Relaxed structures from a DFT study of these cases:
- a Ge dangling bond (backed by two Ge and one O) with added H near the interface of Al2O3 on Ge(001)
- a Ge dangling bond (backed by two Ge and one O) near the interface of Al2O3 on Ge(001)

They can include metastable forms and reference structures, such as a clean host or a free molecule. Learned potentials proposed many of the starting structures, and made any amorphous part.

A periodic cell (Al52Ge96H5O90, charge -1), relaxed in HSE06:
243
Lattice="11.3521 0 0 0 11.3521 0 0.9681 0.4424 29.8057" pbc="T T T"
O 8.526 8.745 0.058
Ge 5.011 10.565 0.436
Ge 2.047 1.966 0.516
Ge 4.381 4.239 0.482
Ge 7.46 1.43 0.679
Ge 10.597 4.886 0.765
Ge 1.074 6.554 0.82
Ge 7.475 7.449 0.822
Ge 9.869 9.708 0.863
Ge 3.345 0.332 1.88
Ge 5.969 2.951 1.914
Ge 0.315 3.052 1.95
Ge 3.064 5.726 1.97
Ge 5.846 8.801 1.977
Ge 8.86 5.877 2.13
Ge 0.212 8.476 2.082
Ge 8.777 0.08 2.176
Ge 1.737 10.146 3.18
Ge 4.467 7.257 3.311
Ge 10.282 1.569 3.396
Ge 7.336 4.424 3.377
Ge 4.633 1.603 3.493
Ge 1.728 4.35 3.512
Ge 7.335 10.021 3.535
Ge 10.223 7.213 3.675
Ge 3.102 8.737 4.691
Ge 0.357 0.137 4.782
Ge 8.817 3.009 4.796
Ge 5.919 5.861 4.791
Ge 5.99 0.156 4.911
Ge 3.149 2.947 4.887
Ge 0.467 5.904 5.011
Ge 8.764 8.652 4.955
Ge 10.265 4.42 6.216
Ge 4.523 10.071 6.223
Ge 1.727 1.531 6.29
Ge 7.429 1.588 6.277
Ge 4.562 4.393 6.256
Ge 7.343 7.208 6.307
Ge 10.215 10.121 6.251
Ge 1.98 7.538 6.535
H 2.958 8.501 7.488
Ge 8.819 0.164 7.697
Ge 0.252 2.957 7.66
Ge 5.975 2.98 7.677
Ge 3.152 5.743 7.713
Ge 8.802 5.767 7.663
Ge 5.92 8.655 7.673
Ge 11.539 8.688 7.719
Ge 3.129 11.451 7.689
Ge 4.544 1.542 9.102
Ge 10.227 1.565 9.128
Ge 1.686 4.353 9.106
Ge 7.398 4.378 9.102
Ge 4.527 7.228 9.091
Ge 10.163 7.212 9.125
Ge 1.675 10.066 9.087
Ge 7.371 10.063 9.09
Ge 11.672 0.159 10.51
Ge 3.08 2.918 10.533
Ge 8.791 2.963 10.535
Ge 5.991 5.837 10.468
Ge 11.639 5.809 10.534
Ge 3.079 8.635 10.478
Ge 8.76 8.643 10.549
Ge 5.993 11.507 10.538
Ge 4.559 4.395 11.812
Ge 4.491 10.066 11.863
Ge 10.222 10.118 11.879
Ge 1.673 1.522 12.031
Ge 7.423 1.557 12.014
Ge 10.242 4.344 11.95
Ge 7.34 7.205 11.977
Ge 1.688 7.27 11.969
Ge 3.164 5.771 13.248
Ge 5.924 3.042 13.306
Ge 8.823 5.772 13.335
Ge 5.85 8.663 13.305
Ge 11.614 8.768 13.35
Ge 3.133 11.423 13.393
Ge 8.939 11.507 13.414
Ge 11.537 2.867 13.47
Ge 1.789 4.315 14.643
Ge 7.339 10.089 14.6
Ge 4.639 1.494 14.721
Ge 10.182 7.31 14.686
Ge 7.443 4.315 14.782
Ge 4.462 7.197 14.754
Ge 1.644 10.146 14.92
Ge 10.117 1.608 15.153
Ge 11.763 5.895 15.835
Ge 6.443 0.501 15.974
Ge 6.252 6.054 15.994
Ge 8.541 8.575 16.029
Ge 3.093 2.789 16.103
Ge 2.778 8.354 16.159
Ge 7.939 2.466 16.369
Ge 0.571 0.426 16.562
O 7.445 7.245 16.675
O 1.498 7.063 16.829
H 11.042 5.217 17.016
O 1.761 1.901 17.085
O 6.371 3.133 17.384
O 9.09 9.488 17.382
H 5.936 11.502 17.36
O 3.589 9.108 17.474
O 3.571 3.537 17.647
O 5.778 5.84 17.723
O 8.703 2.327 18.055
O 11.711 10.979 18.076
O 6.477 9.151 18.213
Al 5.249 4.212 18.397
Al 6.601 7.344 18.54
Al 1.841 3.136 18.569
Al 0.984 6.747 18.585
Al 4.784 9.167 18.693
O 1.681 5.08 18.808
Al 7.046 2.399 18.971
O 11.41 3.05 18.98
Al 8.349 9.357 18.988
O 5.789 1.253 19.218
O 1.257 8.309 19.196
O 10.746 6.194 19.328
O 8.139 7.564 19.387
Al 11.696 9.768 19.376
Al 9.862 2.215 19.533
O 5.06 7.669 19.576
O 6.599 3.933 19.737
O 4.362 4.764 19.826
O 10.063 9.149 19.832
O 4.458 10.383 19.93
Al 11.199 4.567 20.025
O 7.716 10.642 20.052
O 2.489 3.001 20.224
Al 6.032 11.273 20.216
O 8.111 1.875 20.339
Al 2.704 4.914 20.327
Al 9.784 7.423 20.324
O 10.269 0.693 20.555
O 9.763 3.73 20.672
O 1.361 10.685 20.692
Al 5.617 4.416 21.134
O 2.951 6.562 21.081
Al 3.099 10.465 21.089
O 1.058 4.953 21.274
Al 4.522 7.484 21.263
Al 8.551 11.657 21.347
Al 8.398 3.111 21.595
Al 11.626 0.432 21.65
O 5.648 6.116 21.696
O 11.159 7.359 21.713
O 8.771 6.966 21.813
Al 2.727 2.381 21.872
Al 1.389 6.598 21.918
O 3.452 0.643 22.011
O 3.513 8.978 22.005
O 6.264 11.504 21.99
O 4.565 3.288 22.062
O 6.245 8.498 22.11
O 0.975 1.882 22.323
O 7.26 4.21 22.328
Al 7.069 6.965 22.279
O 8.809 1.667 22.566
O 8.504 10.329 22.672
Al 4.907 0.584 23.057
Al 10.033 7.091 23.05
Al 6.763 9.856 23.104
O 11.28 10.881 23.153
O 2.581 3.237 23.496
O 1.702 6.687 23.578
Al 4.301 3.442 23.81
Al 3.855 9.054 23.763
O 7.391 6.428 23.947
O 5.112 10.363 23.858
Al 9.767 10.239 23.962
Al 0.902 2.68 24.05
Al 7.107 4.575 24.089
O 10.377 5.774 24.224
O 10.005 8.446 24.167
O 4.829 1.81 24.307
Al 8.867 1.826 24.28
O 10.298 2.882 24.412
O 4.427 7.579 24.382
O 7.371 2.753 24.544
O 5.301 4.76 24.521
O 2.589 10.013 24.637
Al 1.049 10.908 24.566
Al 12.12 5.916 24.721
O 7.134 9.102 24.827
O 9.03 11.554 24.976
O 1.319 1.228 25.055
O 0.868 4.23 25.173
Al 9.932 4.383 25.377
Al 4.893 6.328 25.44
Al 7.635 7.453 25.37
O 11.212 10.057 25.574
O 8.155 4.694 25.653
Al 10.709 8.249 25.931
Al 5.178 1.45 26.051
O 12.013 6.98 26.129
O 6.583 11.713 26.16
Al 7.308 3.218 26.3
Al 6.418 9.96 26.261
O 9.039 7.629 26.4
Al 3.24 10.144 26.366
O 3.716 0.578 26.461
O 6.335 6.867 26.464
O 2.748 3.099 26.675
O 3.754 5.871 26.717
Al 8.399 11.656 26.709
Al 2.118 1.439 26.774
O 5.677 2.948 26.804
O 8.527 2.126 26.857
O 4.872 9.594 26.928
Al 0.896 3.832 26.951
O 10.44 4.046 27.032
O 2.749 8.504 26.961
O 1.685 10.968 27.216
Al 2.129 6.838 27.271
O 7.914 9.948 27.307
Al 11.259 10.56 27.434
O 11.921 2.162 27.478
Al 3.423 4.362 27.631
O 10.703 8.896 27.639
O 9.977 11.728 27.566
Al 10.128 2.263 27.752
O 1.745 5.096 27.854
Al 8.976 8.656 27.942
Al 6.391 6.819 28.277
Al 3.868 8.605 28.429
O 6.225 5.193 28.88
O 7.996 7.455 28.896
H 5.547 10.51 28.89
O 2.58 1.362 28.986
O 2.54 7.319 28.973
O 5.244 7.794 29.045
Al 2.124 11.038 28.989
H 10.983 5.045 29.199
O 11.764 10.774 29.289
O 9.565 2.592 29.397
O 3.938 3.779 29.359
O 3.295 9.925 29.428
O 7.297 0.749 29.687

A periodic cell (Al52Ge96H5O90, net moment 1 μB), relaxed in HSE06:
243
Lattice="11.3521 0 0 0 11.3521 0 0.9681 0.4424 29.8057" pbc="T T T"
O 8.531 8.758 0.075
Ge 5.014 10.569 0.428
Ge 2.062 1.977 0.525
Ge 4.393 4.239 0.477
Ge 7.473 1.432 0.675
Ge 10.602 4.89 0.753
Ge 1.081 6.555 0.807
Ge 7.483 7.461 0.822
Ge 9.878 9.719 0.86
Ge 3.36 0.342 1.88
Ge 5.981 2.951 1.913
Ge 0.313 3.056 1.945
Ge 3.083 5.748 1.949
Ge 5.848 8.808 1.976
Ge 8.873 5.881 2.13
Ge 0.24 8.489 2.064
Ge 8.786 0.085 2.179
Ge 1.748 10.163 3.172
Ge 4.48 7.26 3.312
Ge 10.289 1.572 3.396
Ge 7.345 4.428 3.371
Ge 4.652 1.602 3.496
Ge 1.78 4.333 3.485
Ge 7.347 10.019 3.534
Ge 10.228 7.261 3.657
Ge 3.1 8.742 4.678
Ge 0.362 0.141 4.778
Ge 8.813 3.001 4.787
Ge 5.93 5.864 4.786
Ge 6.001 0.15 4.916
Ge 3.169 2.937 4.9
Ge 0.378 5.79 4.927
Ge 8.766 8.662 4.976
Ge 4.571 4.405 6.249
Ge 4.516 10.065 6.222
Ge 1.731 1.526 6.29
Ge 7.426 1.591 6.281
Ge 10.234 4.387 6.265
Ge 7.341 7.208 6.308
Ge 10.221 10.138 6.255
Ge 1.842 7.439 6.384
H 2.905 8.28 7.353
Ge 8.818 0.169 7.705
Ge 0.263 2.941 7.678
Ge 5.972 2.988 7.684
Ge 3.146 5.743 7.711
Ge 8.795 5.782 7.682
Ge 5.912 8.647 7.678
Ge 11.549 8.69 7.707
Ge 3.13 11.448 7.691
Ge 4.55 1.538 9.104
Ge 10.229 1.557 9.142
Ge 1.678 4.358 9.115
Ge 7.404 4.372 9.112
Ge 4.532 7.212 9.103
Ge 10.177 7.214 9.13
Ge 1.68 10.06 9.09
Ge 7.366 10.067 9.091
Ge 5.997 0.156 10.546
Ge 3.087 2.917 10.531
Ge 8.798 2.959 10.547
Ge 5.995 5.821 10.479
Ge 11.638 5.809 10.547
Ge 3.085 8.627 10.483
Ge 8.762 8.644 10.544
Ge 11.674 11.499 10.516
Ge 4.558 4.389 11.822
Ge 4.493 10.068 11.865
Ge 10.22 10.114 11.885
Ge 1.675 1.519 12.03
Ge 7.425 1.556 12.024
Ge 10.242 4.343 11.96
Ge 7.341 7.208 11.976
Ge 1.689 7.269 11.976
Ge 5.922 3.037 13.314
Ge 3.166 5.77 13.254
Ge 8.822 5.774 13.339
Ge 5.851 8.664 13.308
Ge 11.613 8.765 13.355
Ge 3.134 11.421 13.397
Ge 8.944 11.509 13.42
Ge 11.54 2.864 13.472
Ge 1.793 4.311 14.645
Ge 7.344 10.088 14.6
Ge 4.641 1.488 14.729
Ge 10.183 7.307 14.693
Ge 7.438 4.319 14.782
Ge 4.461 7.199 14.757
Ge 1.639 10.147 14.922
Ge 10.115 1.616 15.159
Ge 11.765 5.89 15.839
Ge 6.447 0.494 15.979
Ge 6.251 6.056 15.997
Ge 8.541 8.574 16.034
Ge 3.094 2.784 16.108
Ge 2.773 8.353 16.162
Ge 7.922 2.475 16.379
Ge 0.567 0.431 16.565
O 7.448 7.243 16.67
O 1.499 7.059 16.827
H 11.044 5.209 17.017
O 1.758 1.901 17.084
O 6.369 3.137 17.38
O 9.088 9.492 17.381
H 5.947 11.499 17.369
O 3.592 9.113 17.465
O 3.571 3.537 17.646
O 5.776 5.842 17.723
O 8.698 2.331 18.052
O 11.706 10.982 18.074
O 6.473 9.149 18.208
Al 5.245 4.216 18.4
Al 6.596 7.346 18.548
Al 1.836 3.14 18.573
Al 0.984 6.749 18.59
Al 4.78 9.168 18.692
O 1.679 5.081 18.807
Al 7.042 2.399 18.975
O 11.406 3.053 18.978
Al 8.349 9.359 18.99
O 5.788 1.248 19.207
O 1.259 8.316 19.186
O 10.745 6.197 19.328
O 8.137 7.566 19.388
Al 11.693 9.771 19.377
Al 9.86 2.218 19.535
O 5.056 7.671 19.576
O 6.592 3.933 19.735
O 4.358 4.769 19.826
O 10.061 9.151 19.831
O 4.453 10.385 19.927
Al 11.196 4.57 20.026
O 7.712 10.643 20.051
O 2.486 3.003 20.224
Al 6.028 11.273 20.215
O 8.108 1.877 20.338
Al 2.701 4.916 20.329
Al 9.782 7.425 20.327
O 10.264 0.694 20.552
O 9.759 3.732 20.672
O 1.357 10.687 20.691
Al 5.613 4.419 21.136
O 2.946 6.566 21.08
Al 3.095 10.467 21.088
O 1.055 4.955 21.275
Al 4.518 7.486 21.262
Al 8.549 11.658 21.344
Al 11.621 0.433 21.648
Al 8.395 3.114 21.595
O 5.646 6.118 21.696
O 11.157 7.362 21.715
O 8.768 6.971 21.817
Al 2.723 2.382 21.872
Al 1.386 6.6 21.92
O 3.447 0.644 22.012
O 3.511 8.981 22.004
O 6.257 11.505 21.988
O 4.559 3.292 22.061
O 6.24 8.501 22.113
O 0.969 1.884 22.321
O 7.256 4.209 22.331
Al 7.066 6.968 22.282
O 8.807 1.668 22.564
O 8.498 10.334 22.672
Al 4.903 0.588 23.057
Al 10.031 7.094 23.052
Al 6.758 9.861 23.103
O 11.274 10.881 23.151
O 2.575 3.238 23.496
O 1.702 6.69 23.581
Al 4.296 3.447 23.808
Al 3.855 9.057 23.76
O 5.11 10.368 23.865
Al 0.896 2.683 24.044
O 7.386 6.429 23.951
Al 9.759 10.241 23.96
Al 7.106 4.575 24.092
O 10.375 5.779 24.229
O 10.002 8.449 24.171
O 4.827 1.816 24.307
Al 8.866 1.827 24.276
O 10.295 2.884 24.417
O 4.427 7.587 24.39
O 5.299 4.761 24.524
O 7.372 2.752 24.554
O 2.589 10.014 24.636
Al 1.046 10.905 24.556
Al 12.119 5.918 24.722
O 7.133 9.107 24.83
O 1.315 1.226 25.047
O 9.031 11.558 24.981
O 0.866 4.232 25.175
Al 9.932 4.385 25.381
Al 4.897 6.33 25.438
Al 7.635 7.458 25.368
O 11.218 10.057 25.578
O 8.154 4.696 25.659
Al 10.713 8.25 25.931
Al 5.177 1.458 26.049
O 12.017 6.98 26.133
O 6.58 11.72 26.166
Al 7.307 3.221 26.307
Al 6.416 9.966 26.26
O 9.039 7.631 26.402
Al 3.242 10.146 26.361
O 3.716 0.581 26.459
O 6.337 6.875 26.47
Al 2.114 1.439 26.746
O 2.752 3.096 26.671
O 3.761 5.874 26.719
Al 8.398 11.662 26.712
O 5.671 2.957 26.811
O 8.518 2.13 26.885
O 4.874 9.603 26.948
Al 0.9 3.833 26.951
O 10.442 4.045 27.039
O 2.754 8.508 26.963
O 1.689 10.973 27.22
Al 2.138 6.838 27.264
O 7.91 9.954 27.313
Al 11.261 10.564 27.427
O 11.928 2.161 27.476
Al 3.432 4.358 27.62
O 10.701 8.9 27.644
O 9.979 11.731 27.569
Al 10.134 2.264 27.752
O 1.755 5.093 27.859
Al 8.974 8.66 27.93
Al 6.395 6.827 28.278
Al 3.88 8.617 28.425
O 6.246 5.199 28.889
O 8.004 7.464 28.905
H 5.549 10.516 28.881
O 2.582 1.368 29.016
O 2.547 7.323 28.97
Al 2.132 11.044 28.986
O 5.247 7.795 29.059
H 10.977 5.043 29.193
O 11.771 10.779 29.292
O 9.591 2.591 29.41
O 3.947 3.785 29.366
O 3.296 9.927 29.44
O 7.304 0.752 29.695
